Relaxed structures from a DFT study of an adlayer of atomic O on Si-terminated C49-TiSi2(021) (axes a < c < b)

They can include metastable forms and reference structures, such as a clean host or a free molecule. Learned potentials proposed many of the starting structures, and made any amorphous part.

A slab (O13Si60Ti30), relaxed in rev-vdW-DF2 with the first 50 atoms held:
103
Lattice="11.7086 0 0 -1.6479 11.592 0 0 0 25" pbc="T T F"
Si 1.822 2.099 6
Si 10.859 4.418 6
Si 8.188 6.736 6
Si 5.517 9.055 6
Si 2.845 11.373 6
Si 8.806 2.053 6.371
Si 6.135 4.371 6.371
Si 3.464 6.689 6.371
Si 0.793 9.008 6.371
Si 9.83 11.326 6.371
Ti 7.108 0.096 7.026
Ti 4.437 2.414 7.026
Ti 1.766 4.732 7.026
Ti -0.906 7.051 7.026
Ti 8.132 9.369 7.026
Ti 11.299 2.226 7.299
Ti 8.627 4.544 7.299
Ti 5.956 6.863 7.299
Ti 3.285 9.181 7.299
Ti 0.614 11.499 7.299
Si 9.6 0.269 7.954
Si 6.929 2.587 7.954
Si 4.258 4.906 7.954
Si 1.586 7.224 7.954
Si -1.085 9.543 7.954
Si 4.876 0.222 8.325
Si 2.205 2.541 8.325
Si -0.466 4.859 8.325
Si 8.571 7.177 8.325
Si 5.9 9.496 8.325
Si 0.732 0.844 9.162
Si 9.77 3.162 9.162
Si 7.098 5.481 9.162
Si 4.427 7.799 9.162
Si 1.756 10.117 9.162
Si 7.717 0.797 9.533
Si 5.045 3.115 9.533
Si 2.374 5.434 9.533
Si -0.297 7.752 9.533
Si 8.74 10.07 9.533
Ti 3.347 1.158 10.188
Ti 0.676 3.477 10.188
Ti 9.713 5.795 10.188
Ti 7.042 8.114 10.188
Ti 4.371 10.432 10.188
Ti 10.209 0.97 10.46
Ti 7.538 3.289 10.46
Ti 4.866 5.607 10.46
Ti 2.195 7.926 10.46
Ti -0.476 10.244 10.46
Si 6.827 10.646 11.124
Si 5.806 1.364 11.248
Si 3.144 3.655 11.163
Si 0.513 5.933 11.232
Si 9.573 8.312 11.233
Si 4.819 8.27 11.415
Si 1.121 1.224 11.454
Si 10.127 3.593 11.486
Si 7.464 5.916 11.457
Si 2.132 10.509 11.509
Si 8.656 1.895 12.307
Si 3.391 6.564 12.346
Si 9.672 11.048 12.262
Si 5.965 4.376 12.462
Si 0.767 8.778 12.486
Si 3.744 1.833 12.666
Si 1.212 4.018 12.748
Si 7.637 8.91 12.727
Si 4.933 11.165 12.746
Si 10.276 6.476 12.777
Ti 11.265 2.087 13.193
Ti 5.953 7.036 13.173
Ti 8.514 4.49 13.315
Ti 3.418 9.112 13.292
Ti 0.473 11.331 13.293
Ti 7.557 11.422 13.614
Ti 3.668 4.354 13.716
Ti 1.241 6.438 13.832
Ti 6.252 2.216 13.909
Si 10.893 4.357 14.408
Si 8.352 6.918 14.372
Si 5.832 9.618 14.351
O 0.92 1.111 14.65
Ti -0.755 8.296 14.724
Si 9.825 11.341 14.74
O 7.927 3.026 14.762
Si 3.881 7.07 14.786
Si 2.561 1.813 14.868
Si 6.197 5.183 14.876
O -0.639 10.199 14.859
Si 2.661 11.409 14.912
Si 9.173 1.923 14.967
O 2.886 5.765 15.047
O 5.432 0.994 15.158
O 5.316 3.844 15.152
O 0.121 5.433 15.176
O 10.569 2.871 15.256
O 7.79 5.544 15.311
Si 2.162 8.99 15.332
O 5.407 6.601 15.403
O 9.31 7.784 15.407
O 0.895 7.969 15.62
O 2.281 10.37 16.251

A slab (O13Si60Ti30), relaxed in rev-vdW-DF2 with the first 50 atoms held:
103
Lattice="11.7086 0 0 -1.6479 11.592 0 0 0 25" pbc="T T F"
Si 1.822 2.099 6
Si 10.859 4.418 6
Si 8.188 6.736 6
Si 5.517 9.055 6
Si 2.845 11.373 6
Si 8.806 2.053 6.371
Si 6.135 4.371 6.371
Si 3.464 6.689 6.371
Si 0.793 9.008 6.371
Si 9.83 11.326 6.371
Ti 7.108 0.096 7.026
Ti 4.437 2.414 7.026
Ti 1.766 4.732 7.026
Ti -0.906 7.051 7.026
Ti 8.132 9.369 7.026
Ti 11.299 2.226 7.299
Ti 8.627 4.544 7.299
Ti 5.956 6.863 7.299
Ti 3.285 9.181 7.299
Ti 0.614 11.499 7.299
Si 9.6 0.269 7.954
Si 6.929 2.587 7.954
Si 4.258 4.906 7.954
Si 1.586 7.224 7.954
Si -1.085 9.543 7.954
Si 4.876 0.222 8.325
Si 2.205 2.541 8.325
Si -0.466 4.859 8.325
Si 8.571 7.177 8.325
Si 5.9 9.496 8.325
Si 0.732 0.844 9.162
Si 9.77 3.162 9.162
Si 7.098 5.481 9.162
Si 4.427 7.799 9.162
Si 1.756 10.117 9.162
Si 7.717 0.797 9.533
Si 5.045 3.115 9.533
Si 2.374 5.434 9.533
Si -0.297 7.752 9.533
Si 8.74 10.07 9.533
Ti 3.347 1.158 10.188
Ti 0.676 3.477 10.188
Ti 9.713 5.795 10.188
Ti 7.042 8.114 10.188
Ti 4.371 10.432 10.188
Ti 10.209 0.97 10.46
Ti 7.538 3.289 10.46
Ti 4.866 5.607 10.46
Ti 2.195 7.926 10.46
Ti -0.476 10.244 10.46
Si 6.89 10.615 11.147
Si 5.863 1.331 11.158
Si 3.182 3.666 11.211
Si 0.456 5.996 11.197
Si 9.55 8.278 11.193
Si 1.139 1.252 11.45
Si 10.124 3.619 11.449
Si 7.44 5.875 11.452
Si 4.799 8.252 11.459
Si 2.143 10.516 11.467
Si 3.318 6.627 12.347
Si 8.762 1.929 12.44
Si 0.638 8.844 12.356
Si 9.735 11.264 12.467
Si 6.03 4.177 12.551
Si 7.612 8.777 12.631
Si 3.939 1.775 12.706
Si 1.244 4.189 12.651
Si 10.202 6.435 12.737
Si 4.951 11.038 12.697
Ti 11.335 2.267 13.157
Ti 8.53 4.521 13.235
Ti 5.928 6.795 13.198
Ti 3.258 9.103 13.347
Ti 0.648 11.417 13.276
Ti 6.548 1.829 13.799
Ti 1.067 6.575 13.834
Ti 7.367 11.186 13.812
Ti 3.582 4.535 13.864
Ti 10.017 9.06 13.866
Si 5.72 9.123 14.279
Si 3.093 11.527 14.288
Si 1.922 2.182 14.376
Si 10.838 4.526 14.393
Si 0.86 9.071 14.667
Si 9.379 2.305 14.836
Si 8.011 6.862 14.757
Si -0.004 0.339 14.864
O 5.004 5.928 14.944
Si 3.666 7.149 14.959
O 8.146 1.325 15.146
O 2.921 3.229 15.113
O 2.558 5.927 15.098
O 9.163 7.925 15.146
O 5.517 1.007 15.242
O -0.004 5.643 15.169
O 6.541 10.151 15.235
O 9.285 10.562 15.191
O 1.582 0.71 15.312
O 9.428 3.919 15.305
O 10.835 1.677 15.424
Si 6.359 4.871 15.535
O 7.419 6.056 16.099

A slab (O13Si60Ti30), relaxed in rev-vdW-DF2 with the first 50 atoms held:
103
Lattice="11.7086 0 0 -1.6479 11.592 0 0 0 25" pbc="T T F"
Si 1.822 2.099 6
Si 10.859 4.418 6
Si 8.188 6.736 6
Si 5.517 9.055 6
Si 2.845 11.373 6
Si 8.806 2.053 6.371
Si 6.135 4.371 6.371
Si 3.464 6.689 6.371
Si 0.793 9.008 6.371
Si 9.83 11.326 6.371
Ti 7.108 0.096 7.026
Ti 4.437 2.414 7.026
Ti 1.766 4.732 7.026
Ti -0.906 7.051 7.026
Ti 8.132 9.369 7.026
Ti 11.299 2.226 7.299
Ti 8.627 4.544 7.299
Ti 5.956 6.863 7.299
Ti 3.285 9.181 7.299
Ti 0.614 11.499 7.299
Si 9.6 0.269 7.954
Si 6.929 2.587 7.954
Si 4.258 4.906 7.954
Si 1.586 7.224 7.954
Si -1.085 9.543 7.954
Si 4.876 0.222 8.325
Si 2.205 2.541 8.325
Si -0.466 4.859 8.325
Si 8.571 7.177 8.325
Si 5.9 9.496 8.325
Si 0.732 0.844 9.162
Si 9.77 3.162 9.162
Si 7.098 5.481 9.162
Si 4.427 7.799 9.162
Si 1.756 10.117 9.162
Si 7.717 0.797 9.533
Si 5.045 3.115 9.533
Si 2.374 5.434 9.533
Si -0.297 7.752 9.533
Si 8.74 10.07 9.533
Ti 3.347 1.158 10.188
Ti 0.676 3.477 10.188
Ti 9.713 5.795 10.188
Ti 7.042 8.114 10.188
Ti 4.371 10.432 10.188
Ti 10.209 0.97 10.46
Ti 7.538 3.289 10.46
Ti 4.866 5.607 10.46
Ti 2.195 7.926 10.46
Ti -0.476 10.244 10.46
Si 5.814 1.378 11.21
Si 3.174 3.639 11.161
Si 0.521 5.95 11.204
Si 9.573 8.32 11.204
Si 6.819 10.655 11.152
Si 7.48 5.921 11.445
Si 4.812 8.233 11.408
Si 1.121 1.25 11.496
Si 10.125 3.583 11.462
Si 2.155 10.505 11.511
Si 8.607 1.934 12.336
Si 3.408 6.518 12.349
Si 9.659 11.153 12.327
Si 6.035 4.346 12.46
Si 0.753 8.781 12.462
Si 3.837 1.779 12.659
Si 7.663 8.912 12.671
Si 4.886 11.175 12.717
Si 1.269 3.982 12.758
Si 10.293 6.462 12.773
Ti 11.223 2.125 13.222
Ti 5.995 7.015 13.168
Ti 8.589 4.48 13.278
Ti 3.395 9.016 13.279
Ti 0.553 11.333 13.269
Ti 3.689 4.323 13.734
Ti 1.267 6.476 13.836
Ti 7.458 11.37 13.755
Ti 6.185 2.163 13.882
Si -0.637 4.55 14.205
Si 5.681 9.451 14.238
Si 8.342 6.87 14.403
Si 2.097 2.114 14.553
Ti -0.798 8.515 14.635
Si 8.772 2.172 14.737
Si 6.22 5.135 14.849
Si 3.893 7.037 14.785
O -0.662 10.455 14.823
O 9.939 3.464 14.907
Si 9.742 11.561 14.945
Si 3.995 0.143 15.055
O 0.466 1.509 15.071
O 2.894 5.75 15.068
O 5.306 1.067 15.246
O 5.342 3.803 15.157
O 0.163 5.492 15.227
O 6.631 10.358 15.211
O 7.827 5.414 15.3
O 9.348 7.785 15.349
Si 2.077 9.182 15.274
O 5.427 6.559 15.397
O 0.807 8.151 15.566
O 2.136 10.532 16.253

A slab (O15Si60Ti30), relaxed in rev-vdW-DF2 with the first 50 atoms held:
105
Lattice="11.7086 0 0 -1.6479 11.592 0 0 0 25" pbc="T T F"
Si 1.822 2.099 6
Si 10.859 4.418 6
Si 8.188 6.736 6
Si 5.517 9.055 6
Si 2.845 11.373 6
Si 8.806 2.053 6.371
Si 6.135 4.371 6.371
Si 3.464 6.689 6.371
Si 0.793 9.008 6.371
Si 9.83 11.326 6.371
Ti 7.108 0.096 7.026
Ti 4.437 2.414 7.026
Ti 1.766 4.732 7.026
Ti -0.906 7.051 7.026
Ti 8.132 9.369 7.026
Ti 11.299 2.226 7.299
Ti 8.627 4.544 7.299
Ti 5.956 6.863 7.299
Ti 3.285 9.181 7.299
Ti 0.614 11.499 7.299
Si 9.6 0.269 7.954
Si 6.929 2.587 7.954
Si 4.258 4.906 7.954
Si 1.586 7.224 7.954
Si -1.085 9.543 7.954
Si 4.876 0.222 8.325
Si 2.205 2.541 8.325
Si -0.466 4.859 8.325
Si 8.571 7.177 8.325
Si 5.9 9.496 8.325
Si 0.732 0.844 9.162
Si 9.77 3.162 9.162
Si 7.098 5.481 9.162
Si 4.427 7.799 9.162
Si 1.756 10.117 9.162
Si 7.717 0.797 9.533
Si 5.045 3.115 9.533
Si 2.374 5.434 9.533
Si -0.297 7.752 9.533
Si 8.74 10.07 9.533
Ti 3.347 1.158 10.188
Ti 0.676 3.477 10.188
Ti 9.713 5.795 10.188
Ti 7.042 8.114 10.188
Ti 4.371 10.432 10.188
Ti 10.209 0.97 10.46
Ti 7.538 3.289 10.46
Ti 4.866 5.607 10.46
Ti 2.195 7.926 10.46
Ti -0.476 10.244 10.46
Si 6.859 10.63 11.063
Si 5.802 1.391 11.242
Si 3.169 3.64 11.168
Si 0.503 5.97 11.176
Si 9.609 8.271 11.244
Si 4.805 8.238 11.408
Si 1.087 1.261 11.481
Si 10.159 3.669 11.477
Si 7.511 5.905 11.472
Si 2.083 10.452 11.495
Si 8.684 1.959 12.338
Si 3.386 6.554 12.361
Si 6.037 4.359 12.466
Si 9.726 11.057 12.471
Si 1.25 4.094 12.64
Si 0.57 8.829 12.645
Si 7.65 8.893 12.636
Si 5.003 11.111 12.614
Si 10.306 6.396 12.743
Si 3.842 1.802 12.757
Ti 5.972 7.005 13.149
Ti 11.21 2.24 13.198
Ti 8.571 4.375 13.332
Ti 3.425 9.098 13.332
Ti 0.529 11.408 13.294
Ti 7.402 11.325 13.575
Ti 3.735 4.334 13.687
Ti 1.177 6.454 13.742
Ti 6.371 2.248 13.932
Si 5.778 9.424 14.222
Si 8.377 6.876 14.292
Si 3.018 11.498 14.362
O 1.118 1.275 14.738
Si 11.611 0.1 14.779
Si 1.768 2.914 14.778
Si 6.23 5.173 14.84
Si 3.865 7.078 14.832
Si 1.668 9.398 14.946
O 2.875 5.777 15.05
O 10.206 1.061 15.05
Si 9.566 2.661 15.142
O 7.956 2.762 15.078
O 5.382 3.822 15.146
O 6.713 10.444 15.134
O 5.559 0.999 15.164
O 7.866 5.444 15.216
O 0.126 5.671 15.23
Ti -1.126 9.017 15.187
O 1.541 11.095 15.238
Si -0.2 4.103 15.271
O 5.429 6.579 15.38
O 9.23 7.793 15.363
O 0.538 8.642 15.879
O 10.034 10.602 15.977
O 10.366 3.478 16.358

A slab (O15Si60Ti30), relaxed in rev-vdW-DF2 with the first 50 atoms held:
105
Lattice="11.7086 0 0 -1.6479 11.592 0 0 0 25" pbc="T T F"
Si 1.822 2.099 6
Si 10.859 4.418 6
Si 8.188 6.736 6
Si 5.517 9.055 6
Si 2.845 11.373 6
Si 8.806 2.053 6.371
Si 6.135 4.371 6.371
Si 3.464 6.689 6.371
Si 0.793 9.008 6.371
Si 9.83 11.326 6.371
Ti 7.108 0.096 7.026
Ti 4.437 2.414 7.026
Ti 1.766 4.732 7.026
Ti -0.906 7.051 7.026
Ti 8.132 9.369 7.026
Ti 11.299 2.226 7.299
Ti 8.627 4.544 7.299
Ti 5.956 6.863 7.299
Ti 3.285 9.181 7.299
Ti 0.614 11.499 7.299
Si 9.6 0.269 7.954
Si 6.929 2.587 7.954
Si 4.258 4.906 7.954
Si 1.586 7.224 7.954
Si -1.085 9.543 7.954
Si 4.876 0.222 8.325
Si 2.205 2.541 8.325
Si -0.466 4.859 8.325
Si 8.571 7.177 8.325
Si 5.9 9.496 8.325
Si 0.732 0.844 9.162
Si 9.77 3.162 9.162
Si 7.098 5.481 9.162
Si 4.427 7.799 9.162
Si 1.756 10.117 9.162
Si 7.717 0.797 9.533
Si 5.045 3.115 9.533
Si 2.374 5.434 9.533
Si -0.297 7.752 9.533
Si 8.74 10.07 9.533
Ti 3.347 1.158 10.188
Ti 0.676 3.477 10.188
Ti 9.713 5.795 10.188
Ti 7.042 8.114 10.188
Ti 4.371 10.432 10.188
Ti 10.209 0.97 10.46
Ti 7.538 3.289 10.46
Ti 4.866 5.607 10.46
Ti 2.195 7.926 10.46
Ti -0.476 10.244 10.46
Si 6.908 10.607 11.08
Si 5.845 1.399 11.178
Si 3.156 3.699 11.156
Si 0.496 5.989 11.166
Si 9.584 8.238 11.237
Si 4.818 8.27 11.431
Si 1.163 1.328 11.47
Si 10.079 3.584 11.473
Si 7.423 5.791 11.506
Si 2.127 10.511 11.471
Si 3.414 6.622 12.374
Si 0.665 8.827 12.398
Si 9.798 11.272 12.422
Si 8.503 1.915 12.458
Si 1.229 4.164 12.591
Si 4.991 11.118 12.624
Si 3.882 1.88 12.684
Si 6.012 4.154 12.738
Si 10.3 6.333 12.723
Si 7.641 8.831 12.664
Ti 11.269 2.305 13.186
Ti 5.955 6.953 13.185
Ti 3.317 9.129 13.334
Ti 0.633 11.462 13.265
Ti 8.588 4.33 13.421
Ti 7.476 11.266 13.628
Ti 3.524 4.431 13.751
Ti 1.203 6.559 13.78
Ti 10.128 9.109 13.907
Si 4.84 0.173 14.123
Si 5.74 9.395 14.194
Si 8.369 6.848 14.328
Si 1.655 2.308 14.576
Si -0.022 0.238 14.829
Si 0.994 9.159 14.764
O 2.134 10.567 14.783
Si -0.437 4.199 14.928
Si 3.864 7.187 14.891
O 10.284 1.221 14.992
Si 6.311 5.266 15.031
O 2.858 5.891 15.059
O 9.354 7.849 15.125
O 6.607 10.432 15.139
O 2.817 3.247 15.166
O 0.246 5.625 15.189
O 5.542 0.992 15.344
Ti 6.684 2.438 15.299
O 9.552 10.39 15.314
Si 9.366 2.648 15.403
O 7.949 5.531 15.375
O 5.418 6.655 15.434
O 1.416 0.831 15.466
O 5.819 3.962 15.878
O 8.133 2.089 16.345
O 10.45 3.592 16.26

A slab (O15Si60Ti30), relaxed in rev-vdW-DF2 with the first 50 atoms held:
105
Lattice="11.7086 0 0 -1.6479 11.592 0 0 0 25" pbc="T T F"
Si 1.822 2.099 6
Si 10.859 4.418 6
Si 8.188 6.736 6
Si 5.517 9.055 6
Si 2.845 11.373 6
Si 8.806 2.053 6.371
Si 6.135 4.371 6.371
Si 3.464 6.689 6.371
Si 0.793 9.008 6.371
Si 9.83 11.326 6.371
Ti 7.108 0.096 7.026
Ti 4.437 2.414 7.026
Ti 1.766 4.732 7.026
Ti -0.906 7.051 7.026
Ti 8.132 9.369 7.026
Ti 11.299 2.226 7.299
Ti 8.627 4.544 7.299
Ti 5.956 6.863 7.299
Ti 3.285 9.181 7.299
Ti 0.614 11.499 7.299
Si 9.6 0.269 7.954
Si 6.929 2.587 7.954
Si 4.258 4.906 7.954
Si 1.586 7.224 7.954
Si -1.085 9.543 7.954
Si 4.876 0.222 8.325
Si 2.205 2.541 8.325
Si -0.466 4.859 8.325
Si 8.571 7.177 8.325
Si 5.9 9.496 8.325
Si 0.732 0.844 9.162
Si 9.77 3.162 9.162
Si 7.098 5.481 9.162
Si 4.427 7.799 9.162
Si 1.756 10.117 9.162
Si 7.717 0.797 9.533
Si 5.045 3.115 9.533
Si 2.374 5.434 9.533
Si -0.297 7.752 9.533
Si 8.74 10.07 9.533
Ti 3.347 1.158 10.188
Ti 0.676 3.477 10.188
Ti 9.713 5.795 10.188
Ti 7.042 8.114 10.188
Ti 4.371 10.432 10.188
Ti 10.209 0.97 10.46
Ti 7.538 3.289 10.46
Ti 4.866 5.607 10.46
Ti 2.195 7.926 10.46
Ti -0.476 10.244 10.46
Si 5.836 1.397 11.146
Si 6.881 10.611 11.062
Si 3.149 3.684 11.178
Si 0.486 6.003 11.199
Si 9.598 8.275 11.198
Si 4.824 8.246 11.424
Si 1.107 1.239 11.467
Si 10.112 3.594 11.466
Si 7.418 5.815 11.484
Si 2.103 10.465 11.477
Si 8.515 1.917 12.428
Si 3.376 6.597 12.377
Si 0.55 8.836 12.421
Si 9.766 11.042 12.46
Si 6.005 4.11 12.638
Si 1.206 4.171 12.603
Si 7.666 8.854 12.647
Si 3.943 1.87 12.747
Si 5.009 11.182 12.658
Si 10.282 6.482 12.796
Ti 11.257 2.249 13.166
Ti 5.967 6.946 13.178
Ti 8.564 4.37 13.305
Ti 3.435 9.129 13.313
Ti 0.593 11.475 13.292
Ti 7.46 11.29 13.55
Ti 3.501 4.426 13.773
Ti 1.148 6.613 13.846
Si 5.798 9.409 14.193
Si 3.071 11.567 14.184
Si 8.308 6.762 14.344
Si 1.672 2.29 14.541
Si 1.416 9.382 14.677
Si 0.099 0.01 14.868
O 10.379 0.982 14.931
Si -0.421 4.054 14.928
Si 6.238 5.137 14.941
Si 3.89 7.164 14.867
Ti -1.227 8.688 14.911
Ti 6.388 2.2 15.095
O 2.81 5.945 15.086
O 6.732 10.408 15.116
Si 9.413 2.44 15.195
O 2.75 3.288 15.191
O 0.189 5.493 15.201
O 7.895 5.3 15.258
O 5.421 6.556 15.421
O 5.309 0.795 15.51
O 1.434 0.853 15.457
O 9.146 7.608 15.485
O 0.493 8.166 15.454
O 5.685 3.806 15.71
O 9.951 10.26 15.752
O 8.026 1.949 15.897
O 10.35 3.413 16.177

A slab (O18Si60Ti30), relaxed in rev-vdW-DF2 with the first 50 atoms held:
108
Lattice="11.7086 0 0 -1.6479 11.592 0 0 0 25" pbc="T T F"
Si 1.822 2.099 6
Si 10.859 4.418 6
Si 8.188 6.736 6
Si 5.517 9.055 6
Si 2.845 11.373 6
Si 8.806 2.053 6.371
Si 6.135 4.371 6.371
Si 3.464 6.689 6.371
Si 0.793 9.008 6.371
Si 9.83 11.326 6.371
Ti 7.108 0.096 7.026
Ti 4.437 2.414 7.026
Ti 1.766 4.732 7.026
Ti -0.906 7.051 7.026
Ti 8.132 9.369 7.026
Ti 11.299 2.226 7.299
Ti 8.627 4.544 7.299
Ti 5.956 6.863 7.299
Ti 3.285 9.181 7.299
Ti 0.614 11.499 7.299
Si 9.6 0.269 7.954
Si 6.929 2.587 7.954
Si 4.258 4.906 7.954
Si 1.586 7.224 7.954
Si -1.085 9.543 7.954
Si 4.876 0.222 8.325
Si 2.205 2.541 8.325
Si -0.466 4.859 8.325
Si 8.571 7.177 8.325
Si 5.9 9.496 8.325
Si 0.732 0.844 9.162
Si 9.77 3.162 9.162
Si 7.098 5.481 9.162
Si 4.427 7.799 9.162
Si 1.756 10.117 9.162
Si 7.717 0.797 9.533
Si 5.045 3.115 9.533
Si 2.374 5.434 9.533
Si -0.297 7.752 9.533
Si 8.74 10.07 9.533
Ti 3.347 1.158 10.188
Ti 0.676 3.477 10.188
Ti 9.713 5.795 10.188
Ti 7.042 8.114 10.188
Ti 4.371 10.432 10.188
Ti 10.209 0.97 10.46
Ti 7.538 3.289 10.46
Ti 4.866 5.607 10.46
Ti 2.195 7.926 10.46
Ti -0.476 10.244 10.46
Si 9.516 8.304 11.132
Si 5.85 1.321 11.159
Si 3.177 3.67 11.221
Si 0.513 5.962 11.296
Si 6.845 10.636 11.266
Si 1.125 1.281 11.44
Si 7.478 5.86 11.385
Si 10.145 3.597 11.475
Si 4.77 8.286 11.521
Si 2.114 10.527 11.456
Si 5.962 4.197 12.42
Si 3.359 6.562 12.371
Si 0.594 8.809 12.395
Si 9.756 11.201 12.397
Si 8.677 1.993 12.496
Si 3.962 1.804 12.624
Si 10.2 6.528 12.649
Si 7.66 8.768 12.676
Si 1.277 4.084 12.799
Si 4.824 11.037 12.971
Ti 6.051 6.755 13.124
Ti 11.33 2.186 13.213
Ti 8.524 4.629 13.216
Ti 0.616 11.47 13.207
Ti 3.001 9.122 13.34
Ti 6.307 1.926 13.725
Ti 9.994 8.848 13.765
Ti 7.648 11.464 13.83
Ti 3.726 4.369 14.017
Ti 1.378 6.577 14.073
O 5.903 10.411 14.339
Si 10.903 4.545 14.361
O 7.494 6.138 14.536
Si 4.123 7.003 14.653
Si 5.829 8.776 14.686
Si 1.858 1.934 14.751
Si 4.099 0.3 14.927
Si 9.043 2.545 14.863
Si 11.655 0.025 15.03
O -0.491 10.28 15.021
O 2.832 3.145 15.234
O 0.131 5.616 15.155
O 2.941 5.992 15.21
O 1.476 8.272 15.188
O 4.152 8.657 15.172
Si 1.155 9.844 15.156
O 8.548 1.085 15.308
O 5.359 1.256 15.273
O 10.551 3.119 15.313
O 7.93 3.715 15.363
O 9.395 7.933 15.392
O 5.407 4.642 15.6
Si 6.933 4.983 15.758
Si 7.986 7.277 15.783
O 0.846 1.185 15.89
O 6.836 8.437 15.964
O 1.99 10.844 16.193
O 7.661 6.028 16.856

A slab (O18Si60Ti30), relaxed in rev-vdW-DF2 with the first 50 atoms held:
108
Lattice="11.7086 0 0 -1.6479 11.592 0 0 0 25" pbc="T T F"
Si 1.822 2.099 6
Si 10.859 4.418 6
Si 8.188 6.736 6
Si 5.517 9.055 6
Si 2.845 11.373 6
Si 8.806 2.053 6.371
Si 6.135 4.371 6.371
Si 3.464 6.689 6.371
Si 0.793 9.008 6.371
Si 9.83 11.326 6.371
Ti 7.108 0.096 7.026
Ti 4.437 2.414 7.026
Ti 1.766 4.732 7.026
Ti -0.906 7.051 7.026
Ti 8.132 9.369 7.026
Ti 11.299 2.226 7.299
Ti 8.627 4.544 7.299
Ti 5.956 6.863 7.299
Ti 3.285 9.181 7.299
Ti 0.614 11.499 7.299
Si 9.6 0.269 7.954
Si 6.929 2.587 7.954
Si 4.258 4.906 7.954
Si 1.586 7.224 7.954
Si -1.085 9.543 7.954
Si 4.876 0.222 8.325
Si 2.205 2.541 8.325
Si -0.466 4.859 8.325
Si 8.571 7.177 8.325
Si 5.9 9.496 8.325
Si 0.732 0.844 9.162
Si 9.77 3.162 9.162
Si 7.098 5.481 9.162
Si 4.427 7.799 9.162
Si 1.756 10.117 9.162
Si 7.717 0.797 9.533
Si 5.045 3.115 9.533
Si 2.374 5.434 9.533
Si -0.297 7.752 9.533
Si 8.74 10.07 9.533
Ti 3.347 1.158 10.188
Ti 0.676 3.477 10.188
Ti 9.713 5.795 10.188
Ti 7.042 8.114 10.188
Ti 4.371 10.432 10.188
Ti 10.209 0.97 10.46
Ti 7.538 3.289 10.46
Ti 4.866 5.607 10.46
Ti 2.195 7.926 10.46
Ti -0.476 10.244 10.46
Si 9.526 8.306 11.144
Si 5.845 1.318 11.161
Si 3.184 3.664 11.213
Si 0.501 5.994 11.248
Si 6.858 10.632 11.271
Si 1.101 1.268 11.428
Si 7.498 5.874 11.388
Si 2.124 10.517 11.445
Si 10.128 3.597 11.453
Si 4.787 8.296 11.519
Si 5.983 4.224 12.384
Si 3.366 6.574 12.36
Si 0.572 8.87 12.426
Si 8.668 1.962 12.501
Si 9.816 11.164 12.453
Si 10.202 6.514 12.642
Si 3.942 1.809 12.696
Si 1.238 4.147 12.739
Si 7.673 8.758 12.688
Si 4.865 11.037 13.008
Ti 6.063 6.757 13.118
Ti 0.628 11.503 13.144
Ti 11.306 2.243 13.167
Ti 8.554 4.617 13.216
Ti 3.031 9.12 13.334
Ti 6.318 2.011 13.689
Ti 9.981 8.765 13.845
Ti 7.714 11.443 13.858
Ti 3.816 4.396 13.967
Ti 1.378 6.563 14.089
Si 1.931 2.206 14.331
Si 10.892 4.557 14.374
O 5.94 10.396 14.364
O 7.464 6.047 14.538
Si 4.131 7.002 14.645
Si 5.856 8.755 14.704
Si 2.841 11.546 14.692
Si 9.139 2.486 14.883
Si -1.549 11.323 14.894
O 1.573 8.269 15.068
Si 1.019 9.8 15.122
O 1.422 0.798 15.171
O 5.487 1.15 15.188
O 2.9 3.175 15.184
O 0.154 5.607 15.171
O 2.967 5.979 15.205
O 4.188 8.634 15.193
O 10.658 3.072 15.303
O 8.75 1.014 15.377
O 7.962 3.605 15.358
O 9.367 7.769 15.409
O 5.421 4.447 15.513
O -0.625 9.919 15.489
Si 6.925 4.856 15.726
Si 7.944 7.165 15.805
O 6.837 8.364 15.991
O 2.064 10.778 15.994
O 7.587 5.903 16.858
